Relaxed structures from a DFT study of interstitial C at the coincidence interface of Si-terminated CoSi2(111) with Ta-terminated WC-type TaN(0001)

They can include metastable forms and reference structures, such as a clean host or a free molecule. Learned potentials proposed many of the starting structures, and made any amorphous part.

A periodic cell (CCo35N36Si70Ta48), relaxed in r2SCAN with the first 45 atoms held:
190
Lattice="9.3964 3.255 0 -7.5171 6.51 0 -0.1639 0.9145 26.5371" pbc="T T T"
Si 1.687 0.742 0.128
Si -0.131 4.011 0.103
Si 3.576 4.045 0.129
Si 7.318 3.988 0.099
Si -3.946 4.058 0.101
Si -2.024 7.272 0.135
Si 1.707 7.274 0.096
N 1.868 2.199 21.622
N -0.972 2.737 21.575
N 6.531 3.838 21.599
N 3.727 4.382 21.619
N 0.939 4.903 21.608
N -1.88 5.462 21.583
N -4.708 6.033 21.604
N 5.61 6.568 21.572
N -2.832 8.194 21.626
N 2.803 7.103 21.67
N -0.011 7.632 21.677
N 1.852 9.805 21.669
Ta 0.573 3.221 23.025
Ta 5.259 4.99 23.018
Ta -3.072 6.56 23.031
Ta -2.212 3.837 23.082
Ta 8.086 4.396 23.073
Ta 2.438 5.461 23.113
Ta -0.325 5.97 23.085
Ta -5.94 7.055 23.11
Ta 4.397 7.661 23.074
Ta -1.253 8.77 23.114
Ta 3.425 2.756 23.169
Ta 1.547 8.18 23.328
Si 5.187 3.729 25.204
Si 1.699 3.808 25.207
Si 3.328 7.011 25.234
Si -0.369 7.232 25.238
Si -4.138 7.261 25.209
Si 1.672 10.322 25.232
Si -2.219 3.852 25.54
Co -0.35 2.758 25.626
Co -2.204 6.015 25.647
Co 5.301 6.028 25.629
Co -5.937 5.936 25.697
Co 1.456 6.027 25.702
Co -0.284 9.345 25.703
Co 3.421 2.764 26.134
Si -0.17 1.822 1.57
Si -5.802 5.079 1.581
Si -2.032 5.089 1.576
Si 1.707 5.087 1.584
Si 5.469 5.096 1.571
Si -0.155 8.347 1.585
Si 3.598 1.822 1.789
Co -3.913 4 2.34
Co -0.165 3.988 2.344
Co 7.35 4.007 2.34
Co 1.718 7.249 2.347
Co 1.681 0.721 2.375
Co 3.597 4.033 2.376
Co -2.002 7.235 2.385
Si -2.042 2.911 3.142
Si 1.71 2.909 3.147
Si 5.488 2.916 3.15
Si -3.916 6.155 3.147
Si 3.604 6.189 3.142
Si 1.691 9.406 3.148
Si -0.136 6.143 3.155
Si -3.907 3.974 4.655
Si -0.154 3.97 4.662
Si 3.61 3.969 4.68
Si 7.363 3.978 4.658
Si -5.794 7.217 4.676
Si -2.021 7.226 4.687
Si 1.726 7.222 4.664
Co -2.035 2.891 5.439
Co 1.729 2.876 5.431
Co 5.497 2.887 5.437
Co -3.9 6.139 5.43
Co -0.148 6.133 5.448
Co 3.615 6.137 5.428
Co 1.717 9.388 5.433
Si -0.155 1.796 6.179
Si 3.616 1.797 6.194
Si 1.735 5.047 6.182
Si -2.024 5.051 6.222
Si 5.494 5.051 6.218
Si -0.15 8.3 6.216
Si 3.612 8.306 6.169
Si -2.043 2.875 7.731
Si 1.731 2.85 7.718
Si 5.518 2.877 7.723
Si -3.868 6.129 7.718
Si -0.144 6.11 7.745
Si 3.631 6.088 7.715
Si 1.738 9.343 7.719
Co -0.187 1.758 8.48
Co 3.657 1.796 8.497
Co 1.752 5.017 8.475
Co 5.499 5.025 8.549
Co 3.668 8.249 8.457
Co -0.151 8.277 8.535
Co -2.022 5.029 8.552
Si -5.774 7.193 9.098
Si 1.762 7.2 9.214
Si -3.869 3.923 9.329
Si -0.132 3.928 9.257
Si 3.617 3.937 9.301
Si 7.358 3.925 9.313
Si -2.019 7.19 9.331
Si -0.163 1.73 10.728
Si 3.617 1.74 10.743
Si 1.792 5.034 10.708
Si 3.689 8.233 10.708
Si -2.005 5.004 10.815
Si 5.497 4.986 10.816
Si -0.143 8.301 10.777
Co -5.79 7.144 11.302
Co 1.807 7.246 11.511
Co -0.047 3.902 11.596
Co -3.775 3.839 11.811
Co 7.263 3.817 11.812
Co 3.546 3.986 11.755
Co -2.045 7.13 11.782
Si -0.068 6.196 11.975
Si 3.663 6.175 12.135
Si 1.772 2.63 12.208
Si -1.883 2.696 12.219
Si 5.3 2.821 12.188
Si -4.091 6.064 12.225
Si 1.835 9.455 12.231
C 0.612 4.924 13.122
Ta 5.31 4.939 14.138
Ta 3.432 2.804 14.316
Ta 8.119 4.368 14.34
Ta 2.429 5.464 14.296
Ta -5.94 7.116 14.259
Ta 4.388 7.664 14.306
Ta 0.533 3.314 14.401
Ta -2.264 3.89 14.4
Ta -3.112 6.606 14.45
Ta 1.552 8.157 14.402
Ta -1.223 8.71 14.386
Ta -0.415 6.06 14.501
N 1.865 2.229 15.801
N -0.991 2.759 15.847
N 6.558 3.864 15.786
N 3.738 4.398 15.754
N -4.722 6.029 15.81
N 5.598 6.567 15.782
N 2.8 7.094 15.818
N 1.868 9.81 15.801
N 0.907 4.928 15.869
N -1.918 5.49 15.927
N -0.002 7.655 15.907
N -2.827 8.221 15.853
Ta 5.297 4.937 17.219
Ta 3.423 2.77 17.254
Ta 0.603 3.3 17.279
Ta -2.224 3.845 17.28
Ta 8.12 4.39 17.262
Ta 2.487 5.474 17.259
Ta -0.336 6.022 17.328
Ta -3.164 6.572 17.299
Ta -5.975 7.106 17.25
Ta 4.355 7.646 17.253
Ta 1.552 8.19 17.293
Ta -1.274 8.742 17.286
N 1.863 2.213 18.718
N -0.967 2.753 18.721
N 6.55 3.852 18.708
N 3.736 4.391 18.707
N 0.929 4.928 18.731
N -1.903 5.471 18.74
N -4.729 6.018 18.717
N 5.607 6.558 18.705
N 2.797 7.102 18.734
N -2.842 8.199 18.732
N 1.859 9.811 18.732
N -0.013 7.652 18.756
Ta 5.297 4.928 20.147
Ta 3.425 2.76 20.183
Ta 0.61 3.295 20.164
Ta -2.216 3.841 20.162
Ta 8.117 4.377 20.172
Ta 2.489 5.473 20.184
Ta -0.322 6.013 20.194
Ta -3.153 6.562 20.171
Ta -5.975 7.098 20.183
Ta 4.359 7.648 20.172
Ta 1.548 8.184 20.235
Ta -1.272 8.726 20.192

A periodic cell (CCo35N36Si70Ta48), relaxed in r2SCAN with the first 45 atoms held:
190
Lattice="9.3964 3.255 0 -7.5171 6.51 0 -0.1639 0.9145 26.5371" pbc="T T T"
Si 1.687 0.742 0.128
Si -0.131 4.011 0.103
Si 3.576 4.045 0.129
Si 7.318 3.988 0.099
Si -3.946 4.058 0.101
Si -2.024 7.272 0.135
Si 1.707 7.274 0.096
N 1.868 2.199 21.622
N -0.972 2.737 21.575
N 6.531 3.838 21.599
N 3.727 4.382 21.619
N 0.939 4.903 21.608
N -1.88 5.462 21.583
N -4.708 6.033 21.604
N 5.61 6.568 21.572
N -2.832 8.194 21.626
N 2.803 7.103 21.67
N -0.011 7.632 21.677
N 1.852 9.805 21.669
Ta 0.573 3.221 23.025
Ta 5.259 4.99 23.018
Ta -3.072 6.56 23.031
Ta -2.212 3.837 23.082
Ta 8.086 4.396 23.073
Ta 2.438 5.461 23.113
Ta -0.325 5.97 23.085
Ta -5.94 7.055 23.11
Ta 4.397 7.661 23.074
Ta -1.253 8.77 23.114
Ta 3.425 2.756 23.169
Ta 1.547 8.18 23.328
Si 5.187 3.729 25.204
Si 1.699 3.808 25.207
Si 3.328 7.011 25.234
Si -0.369 7.232 25.238
Si -4.138 7.261 25.209
Si 1.672 10.322 25.232
Si -2.219 3.852 25.54
Co -0.35 2.758 25.626
Co -2.204 6.015 25.647
Co 5.301 6.028 25.629
Co -5.937 5.936 25.697
Co 1.456 6.027 25.702
Co -0.284 9.345 25.703
Co 3.421 2.764 26.134
Si -0.196 1.823 1.567
Si -2.06 5.09 1.575
Si 1.682 5.088 1.583
Si 5.442 5.097 1.57
Si -0.181 8.347 1.584
Si 3.568 8.334 1.579
Si 3.562 1.825 1.787
Co -3.947 4 2.339
Co -0.197 3.99 2.34
Co 7.318 4.007 2.336
Co 1.687 7.249 2.346
Co 1.648 0.722 2.372
Co 3.566 4.035 2.375
Co -2.037 7.237 2.38
Si -2.079 2.911 3.134
Si 1.672 2.912 3.142
Si 5.451 2.918 3.144
Si -0.174 6.145 3.149
Si -3.954 6.156 3.141
Si 3.566 6.19 3.145
Si 1.655 9.406 3.141
Si -3.978 3.976 4.653
Si -0.226 3.971 4.655
Si 3.541 3.975 4.677
Si 7.298 3.977 4.65
Si -5.863 7.226 4.669
Si -2.089 7.227 4.679
Si 1.661 7.222 4.662
Co -2.112 2.886 5.426
Co 1.652 2.886 5.422
Co 5.427 2.89 5.429
Co -3.978 6.145 5.42
Co -0.216 6.132 5.441
Co 3.541 6.138 5.436
Co 1.651 9.39 5.421
Si -0.232 1.797 6.168
Si 3.537 1.805 6.172
Si 1.657 5.049 6.203
Si 5.413 5.049 6.219
Si -2.105 5.051 6.191
Si -0.222 8.302 6.192
Si 3.536 8.309 6.168
Si -2.156 2.866 7.716
Si 1.605 2.868 7.707
Si 5.413 2.879 7.713
Si -3.987 6.141 7.703
Si -0.249 6.109 7.739
Si 3.517 6.087 7.724
Si 1.643 9.347 7.706
Co -0.302 1.761 8.467
Co 3.52 1.827 8.464
Co -2.142 5.02 8.501
Co 1.633 5.019 8.517
Co -0.244 8.284 8.495
Co 3.554 8.251 8.462
Co 5.385 5.021 8.557
Si -5.888 7.201 9.092
Si -2.147 7.203 9.233
Si 1.652 7.199 9.235
Si -3.996 3.924 9.305
Si -0.263 3.924 9.252
Si 7.249 3.918 9.309
Si 3.498 3.956 9.321
Si -0.283 1.738 10.713
Si 3.474 1.797 10.714
Si -2.188 4.981 10.748
Si -0.295 8.279 10.727
Si 3.544 8.265 10.713
Si 1.608 4.995 10.761
Si 5.38 4.995 10.822
Co -5.9 7.186 11.3
Co -2.185 7.173 11.548
Co -0.269 3.886 11.598
Co 1.654 7.255 11.571
Co 7.151 3.792 11.817
Co -3.895 3.874 11.812
Co 3.444 4.04 11.807
Si -0.334 6.044 11.924
Si -2.039 2.672 12.186
Si 1.653 2.694 12.226
Si 5.188 2.799 12.168
Si -4.184 6.125 12.216
Si 3.583 6.211 12.171
Si 1.735 9.507 12.22
C 0.781 6.856 13.138
Ta 5.329 4.937 14.127
Ta -5.925 7.131 14.243
Ta 3.446 2.804 14.322
Ta 8.132 4.373 14.329
Ta 4.428 7.664 14.328
Ta 0.568 3.32 14.417
Ta -2.188 3.889 14.375
Ta 2.469 5.475 14.36
Ta -3.076 6.604 14.418
Ta 1.636 8.193 14.442
Ta -1.201 8.707 14.356
Ta -0.345 5.952 14.524
N 1.876 2.232 15.796
N -0.969 2.759 15.846
N 6.573 3.853 15.764
N 3.752 4.401 15.76
N -4.691 6.039 15.803
N 5.621 6.566 15.778
N 2.832 7.093 15.849
N -2.804 8.22 15.834
N 1.878 9.837 15.827
N 0.931 4.928 15.905
N -1.909 5.482 15.919
N 0.01 7.641 15.898
Ta 5.314 4.935 17.218
Ta 3.442 2.768 17.255
Ta 0.618 3.298 17.286
Ta -2.211 3.842 17.277
Ta 8.133 4.393 17.261
Ta 2.506 5.476 17.28
Ta -0.323 6.019 17.336
Ta -3.147 6.571 17.288
Ta -5.956 7.109 17.252
Ta 4.377 7.648 17.259
Ta 1.566 8.194 17.308
Ta -1.257 8.738 17.278
N 1.875 2.213 18.719
N -0.957 2.752 18.722
N 6.561 3.85 18.707
N 3.749 4.388 18.709
N 0.939 4.928 18.74
N -1.895 5.471 18.738
N -4.715 6.02 18.717
N 5.618 6.556 18.704
N 2.809 7.103 18.743
N -2.83 8.198 18.728
N 1.87 9.815 18.734
N -0.005 7.654 18.755
Ta 5.304 4.928 20.148
Ta 3.431 2.76 20.184
Ta 0.616 3.294 20.167
Ta -2.21 3.841 20.162
Ta 8.122 4.377 20.173
Ta 2.495 5.473 20.192
Ta -0.318 6.013 20.197
Ta -3.147 6.562 20.17
Ta -5.969 7.098 20.184
Ta 4.366 7.649 20.174
Ta 1.553 8.185 20.239
Ta -1.267 8.726 20.191

A periodic cell (CCo35N36Si70Ta48), relaxed in r2SCAN with the first 45 atoms held:
190
Lattice="9.3964 3.255 0 -7.5171 6.51 0 -0.1639 0.9145 26.5371" pbc="T T T"
Si 1.687 0.742 0.128
Si -0.131 4.011 0.103
Si 3.576 4.045 0.129
Si 7.318 3.988 0.099
Si -3.946 4.058 0.101
Si -2.024 7.272 0.135
Si 1.707 7.274 0.096
N 1.868 2.199 21.622
N -0.972 2.737 21.575
N 6.531 3.838 21.599
N 3.727 4.382 21.619
N 0.939 4.903 21.608
N -1.88 5.462 21.583
N -4.708 6.033 21.604
N 5.61 6.568 21.572
N -2.832 8.194 21.626
N 2.803 7.103 21.67
N -0.011 7.632 21.677
N 1.852 9.805 21.669
Ta 0.573 3.221 23.025
Ta 5.259 4.99 23.018
Ta -3.072 6.56 23.031
Ta -2.212 3.837 23.082
Ta 8.086 4.396 23.073
Ta 2.438 5.461 23.113
Ta -0.325 5.97 23.085
Ta -5.94 7.055 23.11
Ta 4.397 7.661 23.074
Ta -1.253 8.77 23.114
Ta 3.425 2.756 23.169
Ta 1.547 8.18 23.328
Si 5.187 3.729 25.204
Si 1.699 3.808 25.207
Si 3.328 7.011 25.234
Si -0.369 7.232 25.238
Si -4.138 7.261 25.209
Si 1.672 10.322 25.232
Si -2.219 3.852 25.54
Co -0.35 2.758 25.626
Co -2.204 6.015 25.647
Co 5.301 6.028 25.629
Co -5.937 5.936 25.697
Co 1.456 6.027 25.702
Co -0.284 9.345 25.703
Co 3.421 2.764 26.134
Si -0.199 1.847 1.573
Si -5.834 5.102 1.584
Si -2.065 5.112 1.581
Si 1.676 5.114 1.588
Si 5.436 5.123 1.575
Si -0.187 8.375 1.588
Si 3.555 1.857 1.79
Co -3.952 4.029 2.347
Co -0.202 4.018 2.348
Co 7.313 4.04 2.343
Co 1.645 0.749 2.379
Co 3.557 4.066 2.38
Co -2.043 7.266 2.383
Co 1.678 7.282 2.351
Si 5.442 2.953 3.146
Si -2.085 2.947 3.158
Si 1.665 2.944 3.159
Si -3.958 6.19 3.157
Si -0.182 6.177 3.163
Si 3.556 6.225 3.154
Si 1.648 9.444 3.158
Si 1.647 0.778 4.681
Si -3.989 4.034 4.666
Si -0.234 4.031 4.669
Si 3.52 4.036 4.683
Si 7.283 4.053 4.662
Si -2.102 7.294 4.686
Si 1.638 7.293 4.67
Co 1.642 2.944 5.448
Co 5.408 2.963 5.43
Co -3.978 6.209 5.445
Co 3.513 6.202 5.442
Co 1.632 9.473 5.445
Co -2.118 2.963 5.465
Co -0.237 6.196 5.46
Si 3.523 8.38 6.147
Si -0.245 1.876 6.225
Si 3.528 1.872 6.206
Si 1.636 5.114 6.225
Si 5.394 5.129 6.221
Si -0.243 8.378 6.197
Si -2.117 5.124 6.251
Si 1.607 2.953 7.733
Si 5.376 2.984 7.711
Si -3.978 6.236 7.731
Si 3.483 6.176 7.732
Si 1.599 9.491 7.729
Si -2.176 2.981 7.754
Si -0.275 6.2 7.753
Co 3.531 8.372 8.418
Co 3.529 1.914 8.521
Co 5.352 5.122 8.55
Co -0.302 8.388 8.497
Co -0.314 1.919 8.568
Co -2.145 5.131 8.609
Co 1.592 5.091 8.552
Si -5.894 7.295 9.102
Si 1.629 7.304 9.124
Si -4.034 4.027 9.297
Si 7.22 4.045 9.294
Si 3.465 4.059 9.348
Si -2.16 7.299 9.339
Si -0.29 4.083 9.394
Si -0.331 8.434 10.714
Si 3.541 8.409 10.657
Si -0.332 1.912 10.81
Si 3.457 1.9 10.773
Si 5.297 5.12 10.813
Si 1.553 5.16 10.828
Si -2.229 5.118 10.874
Co -5.969 7.342 11.314
Co 1.671 7.42 11.329
Co 7.138 3.945 11.748
Co -4.003 3.985 11.764
Co 3.411 4.139 11.828
Co -2.238 7.238 11.807
Co -0.365 4.187 12.01
Si -2.165 2.783 12.161
Si 1.609 2.859 12.236
Si 5.205 2.953 12.169
Si -4.33 6.217 12.23
Si 3.434 6.37 12.179
Si 1.685 9.538 12.206
Si -0.031 6.688 12.273
C -1.545 5.677 12.86
Ta 5.338 4.946 14.14
Ta 3.443 2.762 14.299
Ta 8.119 4.374 14.31
Ta -5.97 7.109 14.262
Ta 4.402 7.656 14.325
Ta 1.565 8.095 14.331
Ta -1.214 8.707 14.345
Ta -2.183 3.925 14.352
Ta 2.488 5.416 14.356
Ta -3.074 6.584 14.396
Ta 0.573 3.296 14.474
Ta -0.27 5.975 14.559
N 1.883 2.208 15.808
N -0.974 2.743 15.848
N 6.567 3.844 15.761
N 3.762 4.372 15.759
N -4.697 6.022 15.79
N 5.626 6.555 15.764
N 2.83 7.07 15.808
N -2.802 8.194 15.827
N 1.872 9.79 15.774
N 0.953 4.893 15.929
N -1.888 5.478 15.892
N 0.016 7.635 15.89
Ta 5.318 4.923 17.213
Ta -5.958 7.089 17.245
Ta 4.377 7.636 17.247
Ta 3.446 2.751 17.252
Ta 0.62 3.28 17.3
Ta -2.209 3.832 17.27
Ta 8.133 4.373 17.251
Ta 2.512 5.464 17.28
Ta -0.311 6.008 17.341
Ta -3.144 6.559 17.281
Ta 1.569 8.179 17.28
Ta -1.255 8.726 17.271
N 1.878 2.2 18.719
N -0.958 2.741 18.719
N 6.563 3.84 18.702
N 3.753 4.378 18.706
N 0.943 4.919 18.744
N -1.894 5.463 18.732
N -4.714 6.01 18.71
N 5.621 6.549 18.697
N 2.81 7.097 18.732
N -2.827 8.188 18.723
N 1.869 9.801 18.723
N 0 7.647 18.75
Ta 5.306 4.923 20.146
Ta 3.432 2.754 20.183
Ta 0.617 3.288 20.17
Ta -2.21 3.836 20.159
Ta 8.123 4.37 20.17
Ta 2.497 5.469 20.19
Ta -0.317 6.009 20.197
Ta -3.146 6.557 20.167
Ta -5.968 7.092 20.181
Ta 4.366 7.644 20.169
Ta 1.554 8.18 20.232
Ta -1.266 8.722 20.189

A periodic cell (CCo35N36Si70Ta48), relaxed in r2SCAN with the first 45 atoms held:
190
Lattice="9.3964 3.255 0 -7.5171 6.51 0 -0.1639 0.9145 26.5371" pbc="T T T"
Si 1.687 0.742 0.128
Si -0.131 4.011 0.103
Si 3.576 4.045 0.129
Si 7.318 3.988 0.099
Si -3.946 4.058 0.101
Si -2.024 7.272 0.135
Si 1.707 7.274 0.096
N 1.868 2.199 21.622
N -0.972 2.737 21.575
N 6.531 3.838 21.599
N 3.727 4.382 21.619
N 0.939 4.903 21.608
N -1.88 5.462 21.583
N -4.708 6.033 21.604
N 5.61 6.568 21.572
N -2.832 8.194 21.626
N 2.803 7.103 21.67
N -0.011 7.632 21.677
N 1.852 9.805 21.669
Ta 0.573 3.221 23.025
Ta 5.259 4.99 23.018
Ta -3.072 6.56 23.031
Ta -2.212 3.837 23.082
Ta 8.086 4.396 23.073
Ta 2.438 5.461 23.113
Ta -0.325 5.97 23.085
Ta -5.94 7.055 23.11
Ta 4.397 7.661 23.074
Ta -1.253 8.77 23.114
Ta 3.425 2.756 23.169
Ta 1.547 8.18 23.328
Si 5.187 3.729 25.204
Si 1.699 3.808 25.207
Si 3.328 7.011 25.234
Si -0.369 7.232 25.238
Si -4.138 7.261 25.209
Si 1.672 10.322 25.232
Si -2.219 3.852 25.54
Co -0.35 2.758 25.626
Co -2.204 6.015 25.647
Co 5.301 6.028 25.629
Co -5.937 5.936 25.697
Co 1.456 6.027 25.702
Co -0.284 9.345 25.703
Co 3.421 2.764 26.134
Si -0.198 1.824 1.567
Si -2.061 5.091 1.575
Si 1.681 5.088 1.583
Si 5.441 5.098 1.571
Si -0.182 8.348 1.584
Si 3.566 8.335 1.579
Si 3.56 1.825 1.787
Co -3.948 4.002 2.338
Co -0.199 3.991 2.339
Co 7.317 4.007 2.337
Co 1.685 7.25 2.345
Co 1.645 0.722 2.373
Co 3.565 4.035 2.374
Co -2.038 7.239 2.381
Si -2.081 2.912 3.135
Si 1.67 2.912 3.14
Si 5.449 2.919 3.146
Si -0.176 6.145 3.148
Si -3.956 6.157 3.14
Si 3.565 6.191 3.141
Si 1.652 9.407 3.144
Si -3.979 3.978 4.652
Si -0.228 3.974 4.653
Si 3.539 3.975 4.676
Si 7.295 3.979 4.651
Si -5.87 7.225 4.67
Si -2.094 7.231 4.681
Si 1.657 7.224 4.661
Co -2.112 2.891 5.427
Co 1.649 2.887 5.419
Co 5.425 2.894 5.433
Co -3.984 6.147 5.419
Co -0.222 6.136 5.44
Co 3.539 6.14 5.428
Co 1.644 9.389 5.426
Si -0.235 1.798 6.167
Si 3.533 1.806 6.169
Si -2.109 5.056 6.19
Si 1.654 5.052 6.19
Si 5.412 5.056 6.218
Si -0.228 8.303 6.205
Si 3.532 8.309 6.171
Si -2.159 2.876 7.717
Si 1.598 2.866 7.701
Si 5.409 2.882 7.717
Si -3.999 6.144 7.703
Si -0.249 6.114 7.736
Si 3.518 6.092 7.715
Si 1.631 9.343 7.712
Co -0.307 1.757 8.465
Co 3.51 1.833 8.458
Co -2.148 5.036 8.499
Co 1.636 5.023 8.496
Co 3.539 8.247 8.467
Co -0.254 8.282 8.52
Co 5.386 5.029 8.555
Si -5.891 7.199 9.091
Si -0.26 3.929 9.226
Si -2.16 7.216 9.246
Si 1.639 7.192 9.246
Si -3.999 3.937 9.311
Si 7.242 3.919 9.314
Si 3.501 3.961 9.305
Si -0.31 1.725 10.716
Si 3.435 1.804 10.708
Si -2.16 4.99 10.735
Si 1.642 4.996 10.741
Si 3.506 8.253 10.711
Si 5.369 5.023 10.819
Si -0.263 8.262 10.761
Co -5.942 7.181 11.299
Co -0.272 3.907 11.534
Co -2.268 7.191 11.596
Co 1.631 7.202 11.585
Co 7.146 3.812 11.8
Co -3.892 3.888 11.823
Co 3.433 4.049 11.805
Si -0.196 6.07 11.957
Si -2.029 2.689 12.177
Si 1.622 2.698 12.218
Si 5.189 2.873 12.157
Si -4.27 6.106 12.216
Si 3.547 6.24 12.18
Si 1.699 9.454 12.232
C -1.517 6.605 13.137
Ta 5.328 4.952 14.128
Ta -5.963 7.136 14.242
Ta 3.429 2.811 14.319
Ta 8.12 4.382 14.331
Ta 4.414 7.672 14.325
Ta 0.562 3.339 14.414
Ta -2.2 3.904 14.372
Ta 2.477 5.479 14.354
Ta -3.139 6.626 14.443
Ta 1.586 8.151 14.409
Ta -1.227 8.708 14.362
Ta -0.238 6.026 14.545
N 1.863 2.232 15.798
N -0.974 2.765 15.836
N 6.568 3.851 15.763
N 3.76 4.391 15.77
N -4.714 6.025 15.821
N 5.628 6.57 15.769
N 2.83 7.094 15.843
N -2.818 8.22 15.849
N 1.874 9.815 15.797
N 0.956 4.909 15.918
N -1.879 5.495 15.902
N 0.01 7.653 15.911
Ta 5.316 4.935 17.218
Ta 3.438 2.767 17.258
Ta 0.619 3.295 17.286
Ta -2.206 3.848 17.273
Ta 8.132 4.391 17.255
Ta 2.511 5.475 17.282
Ta -0.312 6.018 17.342
Ta -3.145 6.569 17.294
Ta -5.963 7.106 17.251
Ta 4.375 7.647 17.259
Ta 1.567 8.193 17.301
Ta -1.26 8.741 17.282
N 1.873 2.212 18.72
N -0.958 2.752 18.719
N 6.562 3.851 18.706
N 3.751 4.388 18.711
N 0.942 4.925 18.742
N -1.893 5.471 18.736
N -4.717 6.019 18.717
N 5.62 6.557 18.703
N 2.809 7.105 18.741
N -2.829 8.198 18.731
N 1.868 9.814 18.731
N -0.003 7.655 18.758
Ta 5.305 4.928 20.148
Ta 3.431 2.76 20.185
Ta 0.616 3.293 20.168
Ta -2.21 3.84 20.16
Ta 8.122 4.377 20.172
Ta 2.496 5.473 20.192
Ta -0.317 6.013 20.199
Ta -3.147 6.562 20.171
Ta -5.969 7.098 20.184
Ta 4.366 7.649 20.174
Ta 1.553 8.185 20.238
Ta -1.267 8.726 20.193
